Relaxed structures from a DFT study of BN (F-43m); in shear on (111) along [1-10]

They can include metastable forms, forms that only their symmetry keeps from distorting, and reference structures, such as a clean host or a free molecule. Many lattices were held, and may come from another functional.

The crystal (1 B and 1 N atoms), relaxed in r2SCAN with its shear strain held at 1.4% and its other strains free:
2
Lattice="-1.2487 -0.7372 2.0843 1.3038 -0.7372 2.0843 0.0324 1.4735 2.0843" pbc="T T T"
B 0 0 0
N 0.022 0 1.563

The crystal (1 B and 1 N atoms), relaxed in r2SCAN with its shear strain held at 3.5% and its other strains free:
2
Lattice="-1.2069 -0.7402 2.0852 1.3447 -0.7402 2.0852 0.081 1.4709 2.0852" pbc="T T T"
B 0 0 0
N 0.055 -0.002 1.564

The crystal (1 B and 1 N atoms), relaxed in r2SCAN with its shear strain held at 7% and its other strains free:
2
Lattice="-1.1362 -0.749 2.088 1.4118 -0.749 2.088 0.162 1.4637 2.088" pbc="T T T"
B 0 0 0.001
N 0.11 -0.008 1.565

The crystal (1 B and 1 N atoms), relaxed in r2SCAN with its shear strain held at 10.5% and its other strains free:
2
Lattice="-1.0645 -0.7639 2.0925 1.4779 -0.7639 2.0925 0.2431 1.4514 2.0925" pbc="T T T"
N 0.165 -0.018 1.568
B 0.243 1.451 2.094

The crystal (1 B and 1 N atoms), relaxed in r2SCAN with its shear strain held at 14% and its other strains free:
2
Lattice="-0.9919 -0.7834 2.0983 1.5431 -0.7834 2.0983 0.3241 1.4353 2.0983" pbc="T T T"
N 0.219 -0.031 1.572
B 0.324 1.433 2.1

The crystal (1 B and 1 N atoms), relaxed in r2SCAN with its shear strain held at 17.5% and its other strains free:
2
Lattice="-0.9187 -0.8093 2.1055 1.6083 -0.8093 2.1055 0.4046 1.4128 2.1055" pbc="T T T"
N 0.274 -0.049 1.576
B 0.404 1.41 2.108

The crystal (1 B and 1 N atoms), relaxed in r2SCAN with its shear strain held at 21% and its other strains free:
2
Lattice="-0.845 -0.8378 2.1136 1.6735 -0.8378 2.1136 0.4845 1.3881 2.1136" pbc="T T T"
N 0.329 -0.068 1.582
B 0.483 1.384 2.117

The crystal (1 B and 1 N atoms), relaxed in r2SCAN with its shear strain held at 24.5% and its other strains free:
2
Lattice="-0.7705 -0.8691 2.1227 1.7394 -0.8691 2.1227 0.563 1.3606 2.1227" pbc="T T T"
N 0.385 -0.09 1.589
B 0.561 1.356 2.126

The crystal (1 B and 1 N atoms), relaxed in r2SCAN with its shear strain held at 28% and its other strains free:
2
Lattice="-0.6954 -0.902 2.1334 1.8062 -0.902 2.1334 0.6399 1.3309 2.1334" pbc="T T T"
N 0.441 -0.112 1.598
B 0.636 1.325 2.136

The crystal (1 B and 1 N atoms), relaxed in r2SCAN with its shear strain held at 29.75% and its other strains free:
2
Lattice="-0.6557 -0.9114 2.152 1.8351 -0.9114 2.152 0.6808 1.3194 2.152" pbc="T T T"
N 0.478 -0.123 1.623
B 2.503 0.405 4.295

The crystal (1 B and 1 N atoms), relaxed in r2SCAN with its shear strain held at 29.32% and its other strains free:
2
Lattice="-0.6648 -0.9083 2.1524 1.8272 -0.9083 2.1524 0.6709 1.3219 2.1524" pbc="T T T"
N 0.471 -0.121 1.624
B 2.485 0.411 4.295

The crystal (1 B and 1 N atoms), relaxed in r2SCAN with its shear strain held at 28.88% and its other strains free:
2
Lattice="-0.6751 -0.9051 2.1454 1.8202 -0.9051 2.1454 0.6606 1.3259 2.1454" pbc="T T T"
N 0.461 -0.117 1.615
B 2.471 0.417 4.285

The crystal (1 B and 1 N atoms), relaxed in PBEsol with its shear strain held at 1.4% and its other strains free:
2
Lattice="-1.2477 -0.7365 2.0823 1.3024 -0.7365 2.0823 0.0327 1.4721 2.0823" pbc="T T T"
N 0.022 0 1.562
B 1.302 -0.737 2.082

The crystal (1 B and 1 N atoms), relaxed in PBEsol with its shear strain held at 3.5% and its other strains free:
2
Lattice="-1.2061 -0.7394 2.0831 1.3429 -0.7394 2.0831 0.0819 1.4695 2.0831" pbc="T T T"
N 0.055 -0.002 1.562
B 1.342 -0.739 2.083

The crystal (1 B and 1 N atoms), relaxed in PBEsol with its shear strain held at 7% and its other strains free:
2
Lattice="-1.1358 -0.7483 2.0856 1.4093 -0.7483 2.0856 0.1638 1.4623 2.0856" pbc="T T T"
N 0.111 -0.008 1.564
B 1.408 -0.749 2.086

The crystal (1 B and 1 N atoms), relaxed in PBEsol with its shear strain held at 10.5% and its other strains free:
2
Lattice="-1.0645 -0.7633 2.0896 1.4746 -0.7633 2.0896 0.2457 1.4501 2.0896" pbc="T T T"
N 0.166 -0.018 1.566
B 1.472 -0.764 2.091

The crystal (1 B and 1 N atoms), relaxed in PBEsol with its shear strain held at 14% and its other strains free:
2
Lattice="-0.9921 -0.7831 2.0947 1.5388 -0.7831 2.0947 0.3278 1.434 2.0947" pbc="T T T"
N 0.222 -0.032 1.569
B 1.864 0.649 4.192

The crystal (1 B and 1 N atoms), relaxed in PBEsol with its shear strain held at 17.5% and its other strains free:
2
Lattice="-0.9193 -0.8087 2.1009 1.6028 -0.8087 2.1009 0.4096 1.412 2.1009" pbc="T T T"
N 0.277 -0.049 1.572
B 2.009 0.601 4.205

The crystal (1 B and 1 N atoms), relaxed in PBEsol with its shear strain held at 21% and its other strains free:
2
Lattice="-0.8458 -0.8375 2.1078 1.6667 -0.8375 2.1078 0.4909 1.3873 2.1078" pbc="T T T"
N 0.333 -0.069 1.577
B 2.153 0.547 4.22

The crystal (1 B and 1 N atoms), relaxed in PBEsol with its shear strain held at 24.5% and its other strains free:
2
Lattice="-0.7715 -0.869 2.1154 1.7309 -0.869 2.1154 0.5709 1.36 2.1154" pbc="T T T"
N 0.389 -0.091 1.582
B 2.296 0.487 4.235

The crystal (1 B and 1 N atoms), relaxed in PBEsol with its shear strain held at 28% and its other strains free:
2
Lattice="-0.6965 -0.9023 2.1241 1.796 -0.9023 2.1241 0.6494 1.3305 2.1241" pbc="T T T"
N 0.446 -0.114 1.588
B 2.437 0.424 4.253

The crystal (1 B and 1 N atoms), relaxed in PBEsol with its shear strain held at 31.5% and its other strains free:
2
Lattice="-0.6193 -0.93 2.1458 1.86 -0.93 2.1458 0.7268 1.3027 2.1458" pbc="T T T"
N 0.51 -0.137 1.615
B 2.569 0.37 4.286

The crystal (1 B and 1 N atoms), relaxed in RPBE with its shear strain held at 1.4% and its other strains free:
2
Lattice="-1.2602 -0.744 2.1035 1.3158 -0.744 2.1035 0.0327 1.4871 2.1035" pbc="T T T"
B 0 0 0
N 0.022 0 1.578

The crystal (1 B and 1 N atoms), relaxed in RPBE with its shear strain held at 3.5% and its other strains free:
2
Lattice="-1.218 -0.7469 2.1044 1.3571 -0.7469 2.1044 0.0818 1.4846 2.1044" pbc="T T T"
B 0 0 0
N 0.056 -0.002 1.578

The crystal (1 B and 1 N atoms), relaxed in RPBE with its shear strain held at 7% and its other strains free:
2
Lattice="-1.1466 -0.7556 2.107 1.4248 -0.7556 2.107 0.1635 1.4774 2.107" pbc="T T T"
B -0.001 0 0.001
N 0.111 -0.008 1.58

The crystal (1 B and 1 N atoms), relaxed in RPBE with its shear strain held at 10.5% and its other strains free:
2
Lattice="-1.0742 -0.7702 2.1114 1.4915 -0.7702 2.1114 0.2453 1.4654 2.1114" pbc="T T T"
N 0.167 -0.018 1.582
B 0.244 1.465 2.113

The crystal (1 B and 1 N atoms), relaxed in RPBE with its shear strain held at 14% and its other strains free:
2
Lattice="-1.0008 -0.7897 2.1171 1.5571 -0.7897 2.1171 0.3271 1.4494 2.1171" pbc="T T T"
N 0.222 -0.031 1.586
B 0.326 1.448 2.119

The crystal (1 B and 1 N atoms), relaxed in RPBE with its shear strain held at 17.5% and its other strains free:
2
Lattice="-0.927 -0.815 2.1241 1.6228 -0.815 2.1241 0.4085 1.4274 2.1241" pbc="T T T"
N 0.278 -0.048 1.59
B 0.407 1.425 2.127

The crystal (1 B and 1 N atoms), relaxed in RPBE with its shear strain held at 21% and its other strains free:
2
Lattice="-0.8524 -0.8433 2.1321 1.6883 -0.8433 2.1321 0.4893 1.4028 2.1321" pbc="T T T"
N 0.334 -0.067 1.596
B 0.487 1.399 2.135

The crystal (1 B and 1 N atoms), relaxed in RPBE with its shear strain held at 24.5% and its other strains free:
2
Lattice="-0.7771 -0.8744 2.141 1.7544 -0.8744 2.141 0.5688 1.3756 2.141" pbc="T T T"
N 0.39 -0.089 1.602
B 0.565 1.371 2.145

The crystal (1 B and 1 N atoms), relaxed in RPBE with its shear strain held at 28% and its other strains free:
2
Lattice="-0.7011 -0.9071 2.1514 1.8212 -0.9071 2.1514 0.6467 1.3462 2.1514" pbc="T T T"
N 0.447 -0.111 1.611
B 2.463 0.433 4.306

The crystal (1 B and 1 N atoms), relaxed in RPBE with its shear strain held at 29.75% and its other strains free:
2
Lattice="-0.6609 -0.9158 2.1735 1.8507 -0.9158 2.1735 0.6875 1.3346 2.1735" pbc="T T T"
N 0.485 -0.121 1.641
B 2.523 0.416 4.336
